Relaxed structures from a DFT study of these cases:
- (cyclopentadienyl)tris(dimethylamido)hafnium adsorbed on Ru(0001), with a full layer of H in fcc hollows
- the reaction HfCp(NMe2)3 → C11H22HfN3* + H* (by C-H scission; HfCp(NMe2)3 = (cyclopentadienyl)tris(dimethylamido)hafnium) on Ru(0001), with a full layer of H in fcc hollows
- the reaction HfCp(NMe2)3 → Hf(NMe2)3* + C5H5* (HfCp(NMe2)3 = (cyclopentadienyl)tris(dimethylamido)hafnium) on Ru(0001), with a full layer of H in fcc hollows
- the reaction HfCp(NMe2)3 → Hf(C5H5)(NMe2)2* + NMe2* (HfCp(NMe2)3 = (cyclopentadienyl)tris(dimethylamido)hafnium) on Ru(0001), with a full layer of H in fcc hollows

They can include metastable forms and reference structures, such as a clean host or a free molecule. Learned potentials proposed many of the starting structures, and made any amorphous part.

A slab (C11H39HfN3Ru64), relaxed in r2SCAN+rVV10 with the first 32 atoms held:
118
Lattice="10.788 0 0 -5.394 9.3427 0 0 0 30" pbc="T T F"
Ru 0 1.557 6
Ru 2.697 1.557 6
Ru 5.394 1.557 6
Ru 8.091 1.557 6
Ru -1.348 3.893 6
Ru 1.348 3.893 6
Ru 4.045 3.893 6
Ru 6.743 3.893 6
Ru -2.697 6.228 6
Ru 0 6.228 6
Ru 2.697 6.228 6
Ru 5.394 6.228 6
Ru -4.045 8.564 6
Ru -1.348 8.564 6
Ru 1.348 8.564 6
Ru 4.045 8.564 6
Ru 1.348 0.779 8.126
Ru 4.045 0.779 8.126
Ru 6.743 0.779 8.126
Ru 9.44 0.779 8.126
Ru 0 3.114 8.126
Ru 2.697 3.114 8.126
Ru 5.394 3.114 8.126
Ru 8.091 3.114 8.126
Ru -1.348 5.45 8.126
Ru 1.348 5.45 8.126
Ru 4.045 5.45 8.126
Ru 6.743 5.45 8.126
Ru -2.697 7.786 8.126
Ru 0 7.786 8.126
Ru 2.697 7.786 8.126
Ru 5.394 7.786 8.126
Ru -0.002 1.56 10.237
Ru 2.692 1.56 10.237
Ru 5.39 1.56 10.236
Ru 8.088 1.56 10.236
Ru -1.35 3.895 10.238
Ru 1.345 3.896 10.23
Ru 4.041 3.895 10.238
Ru 6.739 3.895 10.234
Ru -2.699 6.23 10.233
Ru -0.003 6.23 10.234
Ru 2.694 6.23 10.234
Ru 5.39 6.23 10.233
Ru -4.049 8.566 10.235
Ru -1.352 8.567 10.233
Ru 1.345 8.566 10.234
Ru 4.043 8.567 10.233
Ru 1.346 0.783 12.346
Ru 4.043 0.778 12.343
Ru 6.74 0.781 12.344
Ru 9.438 0.778 12.343
Ru 0.003 3.116 12.349
Ru 2.69 3.116 12.349
Ru 5.394 3.117 12.343
Ru 8.086 3.116 12.343
Ru 1.346 5.449 12.341
Ru -1.35 5.454 12.343
Ru 4.043 5.453 12.344
Ru 6.74 5.452 12.342
Ru -2.699 7.787 12.343
Ru -0.003 7.789 12.343
Ru 2.696 7.789 12.343
Ru 5.392 7.787 12.343
H -1.337 2.34 13.354
H 1.346 2.323 13.391
H 4.03 2.342 13.352
H 6.74 2.326 13.379
H -2.701 4.688 13.37
H -0.008 4.674 13.378
H 2.7 4.675 13.378
H 5.393 4.687 13.372
H -1.351 7.01 13.381
H 1.346 7.012 13.368
H 4.044 7.01 13.38
H 6.74 7.007 13.379
H -5.386 9.338 13.375
H -2.711 9.338 13.372
H 0.004 9.341 13.38
H 2.688 9.342 13.38
H 3.734 1.092 15.243
H 4.981 3.074 15.225
H 8.506 3.12 15.208
H 9.752 1.096 15.282
H 0.039 6.128 15.414
H 2.711 6.103 15.426
H -1.648 4.604 15.921
H 4.379 4.553 15.978
C -1.743 3.53 16.076
C 4.439 3.471 16.097
C 3.264 1.424 16.182
C -0.637 1.452 16.245
N -0.455 2.893 16.245
N 3.129 2.87 16.22
H 2.297 0.923 16.254
C 0.664 5.984 16.283
C 2.076 5.972 16.29
H 0.3 0.923 16.43
H 3.895 1.056 17.006
H 9.436 1.14 17.023
H 5.067 3.25 16.977
H 8.396 3.358 16.952
Hf 1.347 3.63 16.96
C 2.505 5.745 17.621
C 0.218 5.766 17.61
H -0.811 5.704 17.934
H 3.529 5.664 17.955
C 1.356 5.625 18.439
N 1.354 2.547 18.694
H -0.734 2.542 18.912
H 3.446 2.5 18.878
C 2.55 2.34 19.482
C 0.168 2.361 19.501
H 1.35 5.439 19.502
H 0.112 1.337 19.898
H 2.591 1.316 19.882
H 2.598 3.023 20.346
H 0.148 3.042 20.369

A slab (C11H39HfN3Ru64), relaxed in r2SCAN+rVV10 with the first 32 atoms held:
118
Lattice="10.788 0 0 -5.394 9.3427 0 0 0 30" pbc="T T F"
Ru 0 1.557 6
Ru 2.697 1.557 6
Ru 5.394 1.557 6
Ru 8.091 1.557 6
Ru -1.348 3.893 6
Ru 1.348 3.893 6
Ru 4.045 3.893 6
Ru 6.743 3.893 6
Ru -2.697 6.228 6
Ru 0 6.228 6
Ru 2.697 6.228 6
Ru 5.394 6.228 6
Ru -4.045 8.564 6
Ru -1.348 8.564 6
Ru 1.348 8.564 6
Ru 4.045 8.564 6
Ru 1.348 0.779 8.126
Ru 4.045 0.779 8.126
Ru 6.743 0.779 8.126
Ru 9.44 0.779 8.126
Ru 0 3.114 8.126
Ru 2.697 3.114 8.126
Ru 5.394 3.114 8.126
Ru 8.091 3.114 8.126
Ru -1.348 5.45 8.126
Ru 1.348 5.45 8.126
Ru 4.045 5.45 8.126
Ru 6.743 5.45 8.126
Ru -2.697 7.786 8.126
Ru 0 7.786 8.126
Ru 2.697 7.786 8.126
Ru 5.394 7.786 8.126
Ru -0.004 1.559 10.231
Ru 2.694 1.558 10.231
Ru 5.392 1.559 10.237
Ru 8.086 1.559 10.237
Ru -1.351 3.895 10.238
Ru 1.345 3.896 10.231
Ru 4.042 3.895 10.238
Ru 6.74 3.894 10.238
Ru -2.699 6.231 10.241
Ru -0.004 6.232 10.236
Ru 2.694 6.232 10.236
Ru 5.389 6.23 10.24
Ru -4.049 8.567 10.234
Ru -1.352 8.565 10.233
Ru 1.345 8.567 10.237
Ru 4.041 8.565 10.233
Ru 1.347 0.805 12.326
Ru 4.028 0.788 12.344
Ru 6.739 0.782 12.347
Ru 9.45 0.79 12.342
Ru 0.022 3.102 12.32
Ru 2.67 3.105 12.315
Ru 5.395 3.121 12.347
Ru 8.084 3.119 12.348
Ru 1.344 5.436 12.346
Ru 4.046 5.449 12.347
Ru 6.737 5.45 12.344
Ru -1.354 5.451 12.347
Ru -2.703 7.786 12.341
Ru -0.001 7.787 12.346
Ru 2.691 7.786 12.345
Ru 5.395 7.783 12.342
H 0.017 0.026 13.37
H 2.676 0.039 13.386
H 5.385 0.006 13.375
H 8.088 0.002 13.367
H -1.337 2.332 13.372
H 4.035 2.332 13.357
H 6.74 2.334 13.391
H -2.691 4.667 13.386
H 0.006 4.665 13.369
H 2.68 4.667 13.371
H 5.379 4.669 13.397
H -1.345 7.011 13.372
H 1.343 7.005 13.382
H 4.033 7.011 13.369
H 6.734 7.019 13.382
H 1.289 1.735 14.784
H 9.299 0.331 15.29
H -2.495 6.347 15.269
H -1.339 8.506 15.343
H 2.677 3.576 15.435
H 4.907 7.215 15.418
H 0.446 3.849 15.482
H 3.46 2.007 15.589
N 1.351 1.958 15.799
H -0.693 2.528 15.767
C 2.662 2.632 15.987
C 0.269 2.941 16.064
H 6.837 6.095 16.23
C -2.951 6.525 16.248
C 4.195 9.164 16.2
C 4.708 7.852 16.269
C -1.678 8.55 16.384
N -2.996 7.941 16.545
H 3.704 0.267 16.682
H -2.349 5.993 16.999
H -0.93 8.058 17.021
Hf 1.141 0.048 17.075
H 2.819 2.816 17.051
H 0.262 3.193 17.126
C 9.508 0.332 17.521
C 4.963 7.554 17.63
H 9.14 1.309 17.799
H 5.383 6.636 18.013
C 4.584 8.678 18.409
N 1.918 0.805 18.801
H -1.772 8.922 18.962
H 0.26 2.071 19.116
C 3.104 0.364 19.51
H 4.661 8.764 19.482
C 1.194 1.774 19.599
H 3.808 1.194 19.668
H 1.787 2.688 19.755
H -2.549 9.31 20.502
H 0.942 1.375 20.593

A slab (C11H39HfN3Ru64), relaxed in r2SCAN+rVV10 with the first 32 atoms held:
118
Lattice="10.788 0 0 -5.394 9.3427 0 0 0 30" pbc="T T F"
Ru 0 1.557 6
Ru 2.697 1.557 6
Ru 5.394 1.557 6
Ru 8.091 1.557 6
Ru -1.348 3.893 6
Ru 1.348 3.893 6
Ru 4.045 3.893 6
Ru 6.743 3.893 6
Ru -2.697 6.228 6
Ru 0 6.228 6
Ru 2.697 6.228 6
Ru 5.394 6.228 6
Ru -4.045 8.564 6
Ru -1.348 8.564 6
Ru 1.348 8.564 6
Ru 4.045 8.564 6
Ru 1.348 0.779 8.126
Ru 4.045 0.779 8.126
Ru 6.743 0.779 8.126
Ru 9.44 0.779 8.126
Ru 0 3.114 8.126
Ru 2.697 3.114 8.126
Ru 5.394 3.114 8.126
Ru 8.091 3.114 8.126
Ru -1.348 5.45 8.126
Ru 1.348 5.45 8.126
Ru 4.045 5.45 8.126
Ru 6.743 5.45 8.126
Ru -2.697 7.786 8.126
Ru 0 7.786 8.126
Ru 2.697 7.786 8.126
Ru 5.394 7.786 8.126
Ru -0.002 1.558 10.235
Ru 2.694 1.559 10.235
Ru 5.39 1.558 10.24
Ru 8.087 1.559 10.236
Ru -1.353 3.894 10.232
Ru 1.345 3.896 10.233
Ru 4.043 3.893 10.235
Ru 6.739 3.895 10.233
Ru -2.699 6.23 10.232
Ru -0.003 6.231 10.236
Ru 2.693 6.23 10.234
Ru 5.392 6.231 10.235
Ru -4.048 8.566 10.237
Ru -1.352 8.567 10.234
Ru 1.345 8.567 10.233
Ru 4.043 8.567 10.235
Ru 1.348 0.777 12.347
Ru 4.041 0.779 12.35
Ru 6.741 0.777 12.347
Ru 9.436 0.781 12.345
Ru -0.002 3.118 12.34
Ru 2.694 3.114 12.341
Ru 5.392 3.116 12.344
Ru 8.088 3.117 12.342
Ru -1.35 5.447 12.341
Ru 6.741 5.45 12.342
Ru 1.347 5.453 12.344
Ru 4.044 5.452 12.34
Ru -2.697 7.789 12.341
Ru -0.003 7.788 12.343
Ru 2.694 7.788 12.343
Ru 5.389 7.788 12.344
H -0.004 0.019 13.372
H 2.689 0.006 13.386
H 5.385 0.001 13.382
H 8.094 0.001 13.385
H 1.346 2.338 13.371
H 4.02 2.323 13.372
H 6.757 2.329 13.372
H 9.434 2.338 13.374
H -0.002 4.674 13.378
H 2.702 4.674 13.372
H 5.395 4.706 13.367
H 8.082 4.675 13.383
H -1.333 6.997 13.367
H 1.344 7.009 13.38
H 4.033 7.003 13.378
H 6.739 6.993 13.358
H 5.339 3.192 15.083
H -2.735 7.524 15.171
H 5.717 7.958 15.24
H 1.714 3.934 15.388
H -0.191 2.071 15.545
H 5.922 0.908 15.692
H 3.94 3.983 15.812
C 4.768 3.306 16.021
C -2.635 7.958 16.178
H -1.622 8.363 16.247
C 5.83 8.417 16.235
C 1.349 3.484 16.299
H 5.053 9.173 16.341
C 0.336 2.505 16.382
N -3.641 8.979 16.409
N 4.317 2.027 16.513
C 5.471 1.153 16.666
H 5.452 3.794 16.735
H -2.721 7.129 16.898
H 5.637 7.617 16.968
H 5.205 0.223 17.171
Hf 2.472 1.386 17.205
H 6.251 1.643 17.269
C 1.801 3.762 17.613
C 0.16 2.173 17.747
H 2.581 4.459 17.883
H -0.53 1.441 18.142
C 1.062 2.955 18.51
N 3.131 0.592 18.973
H -3.526 8.262 19.015
H 4.463 2.181 19.303
H 1.177 2.927 19.584
C -2.861 8.821 19.675
C 4.018 1.339 19.839
H -2.092 8.128 20.05
H 4.838 0.707 20.21
H -3.445 9.15 20.55
H 3.495 1.737 20.724

A slab (C11H39HfN3Ru64), relaxed in r2SCAN+rVV10 with the first 32 atoms held:
118
Lattice="10.788 0 0 -5.394 9.3427 0 0 0 30" pbc="T T F"
Ru 0 1.557 6
Ru 2.697 1.557 6
Ru 5.394 1.557 6
Ru 8.091 1.557 6
Ru -1.348 3.893 6
Ru 1.348 3.893 6
Ru 4.045 3.893 6
Ru 6.743 3.893 6
Ru -2.697 6.228 6
Ru 0 6.228 6
Ru 2.697 6.228 6
Ru 5.394 6.228 6
Ru -4.045 8.564 6
Ru -1.348 8.564 6
Ru 1.348 8.564 6
Ru 4.045 8.564 6
Ru 1.348 0.779 8.126
Ru 4.045 0.779 8.126
Ru 6.743 0.779 8.126
Ru 9.44 0.779 8.126
Ru 0 3.114 8.126
Ru 2.697 3.114 8.126
Ru 5.394 3.114 8.126
Ru 8.091 3.114 8.126
Ru -1.348 5.45 8.126
Ru 1.348 5.45 8.126
Ru 4.045 5.45 8.126
Ru 6.743 5.45 8.126
Ru -2.697 7.786 8.126
Ru 0 7.786 8.126
Ru 2.697 7.786 8.126
Ru 5.394 7.786 8.126
Ru -0.004 1.558 10.233
Ru 2.694 1.558 10.228
Ru 5.391 1.559 10.238
Ru 8.086 1.56 10.235
Ru -1.35 3.894 10.239
Ru 1.344 3.895 10.23
Ru 4.043 3.895 10.237
Ru 6.739 3.893 10.239
Ru -2.699 6.231 10.243
Ru -0.005 6.231 10.234
Ru 2.695 6.232 10.237
Ru 5.39 6.231 10.238
Ru -4.048 8.567 10.235
Ru -1.352 8.566 10.234
Ru 1.346 8.567 10.237
Ru 4.041 8.566 10.232
Ru 1.348 0.805 12.322
Ru 6.744 0.781 12.346
Ru 9.447 0.788 12.345
Ru 0.021 3.105 12.321
Ru 2.671 3.101 12.314
Ru 5.394 3.123 12.348
Ru 8.087 3.119 12.346
Ru 1.342 5.435 12.344
Ru 6.738 5.449 12.345
Ru 4.05 5.453 12.346
Ru -2.7 7.785 12.344
Ru -0.003 7.784 12.34
Ru 2.697 7.788 12.348
Ru 5.39 7.784 12.34
Ru 4.022 0.789 12.351
Ru -1.352 5.451 12.351
H 0.007 0.037 13.366
H 2.678 0.021 13.392
H 5.379 0.012 13.355
H 8.088 0.004 13.386
H -1.34 2.331 13.368
H 4.024 2.335 13.376
H 6.742 2.337 13.382
H -2.691 4.672 13.39
H 0.012 4.661 13.385
H 2.685 4.665 13.352
H 5.382 4.667 13.397
H -1.348 7.01 13.383
H 1.354 6.996 13.368
H 4.04 7.012 13.39
H 6.736 7.013 13.37
H 1.931 1.861 14.762
H 5.717 1.353 15.29
H 0.652 8.275 15.26
H 5.914 8.343 15.272
H -0.036 3.002 15.417
H -2.611 6.957 15.421
H 1.877 4.163 15.482
H 3.46 3.403 15.586
H -0.137 1.264 15.706
N 1.829 2.061 15.778
C 0.367 2.178 16.012
C 2.453 3.392 16
H -0.376 7.233 16.244
C -4.333 8.127 16.184
C 0.172 8.173 16.239
C 5.381 1.218 16.323
C -3.141 7.376 16.266
N -0.709 9.29 16.501
H 4.727 2.07 16.569
Hf 2.813 0.378 17.02
H 6.251 1.294 16.991
H 0.969 8.124 16.996
H 0.185 2.377 17.07
H 2.484 3.599 17.07
C -4.694 8.519 17.5
C -2.752 7.318 17.626
H 5.221 9.095 17.77
H -1.868 6.836 18.016
C -3.72 8.015 18.393
N 3.023 1.452 18.739
H 5.119 1.417 18.909
H 0.936 1.545 19.038
C 1.869 1.836 19.527
C 4.244 1.77 19.452
H -3.703 8.154 19.464
H 4.349 2.854 19.606
H 1.833 2.924 19.681
H 4.253 1.3 20.447
H 1.882 1.366 20.523

A slab (C11H39HfN3Ru64), relaxed in r2SCAN+rVV10 with the first 32 atoms held:
118
Lattice="10.788 0 0 -5.394 9.3427 0 0 0 30" pbc="T T F"
Ru 0 1.557 6
Ru 2.697 1.557 6
Ru 5.394 1.557 6
Ru 8.091 1.557 6
Ru -1.348 3.893 6
Ru 1.348 3.893 6
Ru 4.045 3.893 6
Ru 6.743 3.893 6
Ru -2.697 6.228 6
Ru 0 6.228 6
Ru 2.697 6.228 6
Ru 5.394 6.228 6
Ru -4.045 8.564 6
Ru -1.348 8.564 6
Ru 1.348 8.564 6
Ru 4.045 8.564 6
Ru 1.348 0.779 8.126
Ru 4.045 0.779 8.126
Ru 6.743 0.779 8.126
Ru 9.44 0.779 8.126
Ru 0 3.114 8.126
Ru 2.697 3.114 8.126
Ru 5.394 3.114 8.126
Ru 8.091 3.114 8.126
Ru -1.348 5.45 8.126
Ru 1.348 5.45 8.126
Ru 4.045 5.45 8.126
Ru 6.743 5.45 8.126
Ru -2.697 7.786 8.126
Ru 0 7.786 8.126
Ru 2.697 7.786 8.126
Ru 5.394 7.786 8.126
Ru -0.004 1.559 10.234
Ru 2.695 1.559 10.234
Ru 5.389 1.559 10.234
Ru 8.088 1.559 10.235
Ru -1.351 3.896 10.234
Ru 1.345 3.894 10.236
Ru 4.041 3.896 10.235
Ru 6.74 3.894 10.235
Ru -2.7 6.232 10.231
Ru -0.002 6.231 10.23
Ru 2.693 6.231 10.237
Ru 5.391 6.231 10.236
Ru -4.049 8.566 10.234
Ru -1.351 8.565 10.239
Ru 1.345 8.566 10.235
Ru 4.041 8.566 10.239
Ru 1.346 0.78 12.343
Ru 4.042 0.782 12.344
Ru 6.742 0.78 12.342
Ru 9.436 0.781 12.347
Ru -0.004 3.112 12.343
Ru 2.696 3.114 12.345
Ru 5.391 3.115 12.342
Ru 8.091 3.116 12.344
Ru -1.352 5.454 12.34
Ru 1.346 5.455 12.344
Ru 4.043 5.451 12.343
Ru 6.743 5.453 12.341
Ru -2.702 7.784 12.344
Ru 0.003 7.785 12.347
Ru 5.394 7.788 12.345
Ru 2.692 7.785 12.35
H -0.002 0.005 13.38
H 1.349 2.339 13.382
H 4.046 2.349 13.386
H 9.435 2.337 13.385
H 6.74 2.355 13.369
H -2.698 4.674 13.377
H -0.01 4.676 13.361
H 2.672 4.663 13.367
H 5.42 4.655 13.365
H -1.353 7.017 13.374
H 1.353 7.001 13.395
H 4.036 7.032 13.366
H 6.738 7.003 13.386
H -2.711 9.337 13.37
H -0.002 9.327 13.358
H 2.702 9.34 13.38
H 4.293 5.577 15.067
H 6.338 0.943 15.199
H 4.101 0.189 15.255
H 0.925 4.327 15.448
H -1.249 5.879 15.497
H 4.558 7.979 15.606
H 3.093 4.613 15.93
C 3.8 5.432 16.044
C 6.49 0.492 16.193
H -1.758 8.116 16.206
C -1.12 8.999 16.203
H 7.554 0.263 16.278
C 0.473 4.751 16.333
C -0.679 5.565 16.36
N 0.273 8.652 16.363
N 3.162 6.645 16.494
C 4.165 7.696 16.594
H 4.594 5.115 16.74
H 6.249 1.267 16.938
H 3.933 0.333 17.005
H 3.761 8.589 17.075
Hf 1.244 7.026 17.17
H 5.021 7.359 17.199
C 0.932 4.595 17.665
C -0.936 5.916 17.707
H 1.803 4.037 17.976
H -1.739 6.546 18.06
C 0.057 5.311 18.516
N 1.781 7.922 18.93
H 0.217 9.319 18.981
H 3.395 6.62 19.254
H 0.14 5.394 19.589
C 0.98 8.896 19.638
C 2.795 7.355 19.794
H 6.994 0.38 20.015
H 3.475 8.133 20.172
H 0.47 8.455 20.511
H 2.356 6.857 20.675

A slab (C11H39HfN3Ru64), relaxed in r2SCAN+rVV10 with the first 32 atoms held:
118
Lattice="10.788 0 0 -5.394 9.3427 0 0 0 30" pbc="T T F"
Ru 0 1.557 6
Ru 2.697 1.557 6
Ru 5.394 1.557 6
Ru 8.091 1.557 6
Ru -1.348 3.893 6
Ru 1.348 3.893 6
Ru 4.045 3.893 6
Ru 6.743 3.893 6
Ru -2.697 6.228 6
Ru 0 6.228 6
Ru 2.697 6.228 6
Ru 5.394 6.228 6
Ru -4.045 8.564 6
Ru -1.348 8.564 6
Ru 1.348 8.564 6
Ru 4.045 8.564 6
Ru 1.348 0.779 8.126
Ru 4.045 0.779 8.126
Ru 6.743 0.779 8.126
Ru 9.44 0.779 8.126
Ru 0 3.114 8.126
Ru 2.697 3.114 8.126
Ru 5.394 3.114 8.126
Ru 8.091 3.114 8.126
Ru -1.348 5.45 8.126
Ru 1.348 5.45 8.126
Ru 4.045 5.45 8.126
Ru 6.743 5.45 8.126
Ru -2.697 7.786 8.126
Ru 0 7.786 8.126
Ru 2.697 7.786 8.126
Ru 5.394 7.786 8.126
Ru -0.002 1.559 10.23
Ru 2.693 1.559 10.23
Ru 5.392 1.563 10.236
Ru 8.087 1.563 10.236
Ru -1.357 3.898 10.233
Ru 1.345 3.893 10.232
Ru 4.048 3.897 10.231
Ru 6.74 3.894 10.233
Ru -2.702 6.23 10.235
Ru -0.006 6.229 10.237
Ru 2.697 6.228 10.234
Ru 5.392 6.231 10.235
Ru -4.049 8.56 10.233
Ru -1.354 8.563 10.235
Ru 1.345 8.566 10.232
Ru 4.046 8.563 10.234
Ru 1.346 0.786 12.337
Ru 4.045 0.78 12.34
Ru 6.738 0.78 12.339
Ru 9.435 0.785 12.338
Ru -0.004 3.117 12.337
Ru 2.696 3.118 12.334
Ru 5.38 3.1 12.338
Ru 8.099 3.097 12.337
Ru 4.017 5.441 12.337
Ru -1.329 5.452 12.34
Ru 1.346 5.452 12.34
Ru -2.686 7.805 12.336
Ru -0.004 7.788 12.341
Ru 2.687 7.786 12.336
Ru 5.383 7.808 12.359
Ru 6.741 5.445 12.488
H -4.043 7.045 13.346
H 4.025 6.992 13.346
H -0.007 0.025 13.368
H 2.688 0.018 13.374
H 5.391 0.004 13.384
H 1.343 2.33 13.36
H 4.046 2.333 13.375
H 6.734 2.342 13.382
H 9.445 2.323 13.377
H -2.666 4.661 13.352
H -0.004 4.672 13.385
H 2.694 4.672 13.387
H 5.357 4.661 13.365
H -1.356 7.004 13.388
H 1.348 7.015 13.383
H 2.696 9.338 13.373
H 6.756 5.427 14.09
H 8.335 3.249 15.244
H 5.401 6.848 15.18
H 2.832 1.606 15.318
H 1.088 3.617 15.351
H 4.214 8.269 15.37
H 7.958 0.839 15.54
C 5.214 7.871 15.496
H -2.675 8.454 15.483
H -3.379 6.895 15.934
H -1.114 4.035 16.081
N -4.67 8.559 16.123
C 2.41 2.055 16.206
C 1.494 3.127 16.225
C 8.869 3.31 16.2
C -3.339 7.955 16.195
C 8.327 1.008 16.56
N 9.385 2.015 16.585
H 8.682 0.046 16.959
H 8.159 3.684 16.952
Hf 0.283 1.128 17.185
H 7.478 1.309 17.189
H -2.923 8.065 17.197
C 2.673 1.683 17.55
C 1.178 3.411 17.576
H 3.348 0.901 17.869
H 0.489 4.168 17.921
C 1.916 2.524 18.399
N 10.533 0.35 18.989
H 8.64 1.223 19.225
H -3.753 8.79 19.176
H 1.892 2.488 19.478
C 9.351 0.612 19.78
C -4.671 8.946 19.751
H 5.737 7.952 20.027
H 3.455 9.021 20.072
H 1.001 0.121 20.683
H 9.603 1.147 20.708

A slab (C11H39HfN3Ru64, net moment 0.8 μB), relaxed in r2SCAN+rVV10 with the first 32 atoms held:
118
Lattice="10.788 0 0 -5.394 9.3427 0 0 0 30" pbc="T T F"
Ru 0 1.557 6
Ru 2.697 1.557 6
Ru 5.394 1.557 6
Ru 8.091 1.557 6
Ru -1.348 3.893 6
Ru 1.348 3.893 6
Ru 4.045 3.893 6
Ru 6.743 3.893 6
Ru -2.697 6.228 6
Ru 0 6.228 6
Ru 2.697 6.228 6
Ru 5.394 6.228 6
Ru -4.045 8.564 6
Ru -1.348 8.564 6
Ru 1.348 8.564 6
Ru 4.045 8.564 6
Ru 1.348 0.779 8.126
Ru 4.045 0.779 8.126
Ru 6.743 0.779 8.126
Ru 9.44 0.779 8.126
Ru 0 3.114 8.126
Ru 2.697 3.114 8.126
Ru 5.394 3.114 8.126
Ru 8.091 3.114 8.126
Ru -1.348 5.45 8.126
Ru 1.348 5.45 8.126
Ru 4.045 5.45 8.126
Ru 6.743 5.45 8.126
Ru -2.697 7.786 8.126
Ru 0 7.786 8.126
Ru 2.697 7.786 8.126
Ru 5.394 7.786 8.126
Ru -0.002 1.557 10.247
Ru 2.696 1.559 10.222
Ru 5.39 1.559 10.231
Ru 8.088 1.562 10.237
Ru -1.35 3.899 10.228
Ru 1.34 3.896 10.224
Ru 4.044 3.892 10.222
Ru 6.745 3.896 10.229
Ru -2.703 6.232 10.24
Ru -0.007 6.228 10.225
Ru 2.695 6.231 10.239
Ru 5.401 6.25 10.242
Ru -4.061 8.548 10.245
Ru -1.352 8.56 10.227
Ru 1.343 8.567 10.23
Ru 4.061 8.554 10.243
Ru 1.373 0.795 12.317
Ru 4.045 0.784 12.332
Ru 6.736 0.781 12.337
Ru 9.415 0.791 12.332
Ru -0.003 3.107 12.339
Ru 2.702 3.107 12.325
Ru 5.387 3.109 12.327
Ru 8.082 3.107 12.336
Ru 4.038 5.427 12.311
Ru 1.352 5.457 12.321
Ru 6.731 5.465 12.333
Ru -2.714 7.791 12.343
Ru -0.002 7.796 12.329
Ru 2.671 7.796 12.33
Ru -1.34 5.439 12.457
Ru 5.374 7.785 12.787
H 0.005 0.16 13.291
H 2.704 4.672 13.336
H 5.381 4.693 13.341
H 3.884 6.917 13.307
H 5.386 0.012 13.371
H -1.331 2.314 13.383
H 1.346 2.34 13.358
H 4.038 2.336 13.38
H 6.733 2.331 13.366
H -2.645 4.723 13.425
H -0.059 4.704 13.45
H -3.849 6.898 13.421
H -1.352 6.952 13.392
H 1.354 7.015 13.374
H -2.701 9.328 13.381
H 2.708 9.332 13.397
N 5.312 7.805 14.817
H 1.754 3.866 14.937
H 4.348 5.959 15.13
H 1.07 0.179 15.187
H 6.036 3.648 15.171
H -0.429 7.784 15.243
H 10.111 0.397 15.39
H 6.669 5.283 15.395
Hf -1.266 4.971 15.465
C 5.553 9.031 15.537
C 4.428 6.951 15.575
H 3.41 7.38 15.621
H -1.788 8.775 15.74
H 7.339 1.74 15.78
C 1.136 4.122 15.78
C 6.654 4.278 15.824
N 7.993 3.728 15.96
H 1.539 6.294 16.044
C -1.176 7.911 16.033
N -1.995 6.723 16.197
H 0.166 2.192 16.252
C 1.035 5.399 16.379
C 7.897 2.38 16.48
C 0.299 3.236 16.483
H 8.876 1.933 16.627
H 4.793 6.85 16.606
H 5.637 8.837 16.613
H 6.154 4.328 16.804
H -0.646 8.168 16.964
H -3.524 7.713 17.248
H 7.357 2.366 17.439
C -2.838 6.866 17.363
C -0.31 3.96 17.54
C 0.157 5.292 17.483
H -3.429 5.97 17.543
H -0.128 6.092 18.149
H -1.015 3.569 18.258
H -2.239 7.063 18.269

A slab (H16Ru64), relaxed in r2SCAN+rVV10 with the first 32 atoms held:
80
Lattice="10.788 0 0 -5.394 9.3427 0 0 0 30" pbc="T T F"
Ru 0 1.557 6
Ru 2.697 1.557 6
Ru 5.394 1.557 6
Ru 8.091 1.557 6
Ru -1.348 3.893 6
Ru 1.348 3.893 6
Ru 4.045 3.893 6
Ru 6.743 3.893 6
Ru -2.697 6.228 6
Ru 0 6.228 6
Ru 2.697 6.228 6
Ru 5.394 6.228 6
Ru -4.045 8.564 6
Ru -1.348 8.564 6
Ru 1.348 8.564 6
Ru 4.045 8.564 6
Ru 1.348 0.779 8.126
Ru 4.045 0.779 8.126
Ru 6.743 0.779 8.126
Ru 9.44 0.779 8.126
Ru 0 3.114 8.126
Ru 2.697 3.114 8.126
Ru 5.394 3.114 8.126
Ru 8.091 3.114 8.126
Ru -1.348 5.45 8.126
Ru 1.348 5.45 8.126
Ru 4.045 5.45 8.126
Ru 6.743 5.45 8.126
Ru -2.697 7.786 8.126
Ru 0 7.786 8.126
Ru 2.697 7.786 8.126
Ru 5.394 7.786 8.126
Ru -0.004 1.559 10.236
Ru 2.694 1.559 10.235
Ru 5.39 1.559 10.235
Ru 8.088 1.559 10.235
Ru -1.352 3.895 10.235
Ru 1.345 3.895 10.235
Ru 4.042 3.895 10.235
Ru 6.739 3.895 10.235
Ru -2.7 6.231 10.235
Ru -0.003 6.231 10.235
Ru 2.694 6.231 10.235
Ru 5.391 6.231 10.235
Ru -4.049 8.567 10.235
Ru -1.352 8.566 10.235
Ru 1.345 8.566 10.235
Ru 4.042 8.566 10.235
Ru 1.346 0.78 12.343
Ru 4.043 0.78 12.343
Ru 6.74 0.78 12.343
Ru 9.437 0.78 12.343
Ru -0.002 3.116 12.343
Ru 2.695 3.116 12.343
Ru 5.392 3.116 12.343
Ru 8.089 3.116 12.343
Ru -1.351 5.452 12.343
Ru 1.346 5.451 12.343
Ru 4.044 5.452 12.343
Ru 6.74 5.451 12.343
Ru -2.699 7.787 12.343
Ru -0.002 7.787 12.343
Ru 2.695 7.787 12.343
Ru 5.392 7.787 12.343
H 2.695 0.001 13.378
H 5.392 0.002 13.378
H 8.088 0.002 13.378
H 10.785 0.002 13.378
H 1.346 2.337 13.378
H 4.043 2.337 13.378
H 6.74 2.337 13.377
H 9.437 2.337 13.378
H -0.001 4.674 13.378
H 2.693 4.674 13.378
H 5.392 4.673 13.378
H 8.088 4.673 13.378
H -1.351 7.009 13.378
H 1.346 7.007 13.378
H 4.043 7.009 13.378
H 6.74 7.008 13.378
